Relaxed crystal structures

Ti9C2N4 (P-3c1), relaxed in r2SCAN:
{"group": "P-3c1", "cell": {"a": 5.211, "c": 14.526}, "sites": [["Ti", "6f", 0.3257, 0, 0.25], ["Ti", "12g", 0.0112, 0.3493, 0.5839], ["C", "4c", 0, 0, 0.1584], ["N", "4d", "1/3", "2/3", 0.1735], ["N", "4d", "1/3", "2/3", 0.4927]]}

Ti5CO2N2 (R-3m), relaxed in r2SCAN:
{"group": "R-3m", "cell": {"a": 3.004, "c": 37.45}, "sites": [["Ti", "3a", 0, 0, 0], ["Ti", "6c", 0, 0, 0.1974], ["Ti", "6c", 0, 0, 0.3965], ["C", "3b", 0, 0, 0.5], ["O", "6c", 0, 0, 0.0984], ["N", "6c", 0, 0, 0.3003]]}

Ti3CS (Cmcm), relaxed in r2SCAN:
{"group": "Cmcm", "cell": {"a": 3.179, "b": 10.311, "c": 7.875}, "sites": [["Ti", "4c", 0, 0.0644, 0.25], ["Ti", "8f", 0, 0.3681, 0.06], ["C", "4a", 0, 0, 0], ["S", "4c", 0, 0.7414, 0.25]]}

Ti3CS (P63mc), relaxed in r2SCAN:
{"group": "P6_3mc", "cell": {"a": 3.146, "c": 15.977}, "sites": [["Ti", "2a", 0, 0, 0], ["Ti", "2b", "1/3", "2/3", 0.1413], ["Ti", "2b", "1/3", "2/3", 0.3517], ["C", "2b", "1/3", "2/3", 0.5704], ["S", "2a", 0, 0, 0.2506]]}

Ti3Ta2C5 (C2/m), relaxed in r2SCAN:
{"group": "C2/m", "cell": {"a": 10.292, "b": 3.105, "c": 7.597, "beta": 119.6}, "sites": [["Ti", "2a", 0, 0, 0], ["Ti", "4i", 0.2046, 0, 0.8061], ["Ta", "4i", 0.4031, 0, 0.6034], ["C", "4i", 0.1995, 0, 0.2966], ["C", "4i", 0.3988, 0, 0.0984], ["C", "2c", 0, 0, 0.5]]}

Ti3Ta2C4 (P-3m1), relaxed in r2SCAN:
{"group": "P-3m1", "cell": {"a": 3.094, "c": 12.35}, "sites": [["Ti", "1a", 0, 0, 0], ["Ti", "2d", "1/3", "2/3", 0.8023], ["Ta", "2d", "1/3", "2/3", 0.4014], ["C", "2d", "1/3", "2/3", 0.1008], ["C", "2c", 0, 0, 0.3049]]}

Ti5CO2N2 (C2/m), relaxed in r2SCAN:
{"group": "C2/m", "cell": {"a": 10.103, "b": 3.014, "c": 7.385, "beta": 119.96}, "sites": [["Ti", "2a", 0, 0, 0], ["Ti", "4i", 0.1907, 0, 0.8052], ["Ti", "4i", 0.4128, 0, 0.5993], ["O", "4i", 0.1999, 0, 0.3012], ["N", "4i", 0.4011, 0, 0.0962], ["C", "2c", 0, 0, 0.5]]}
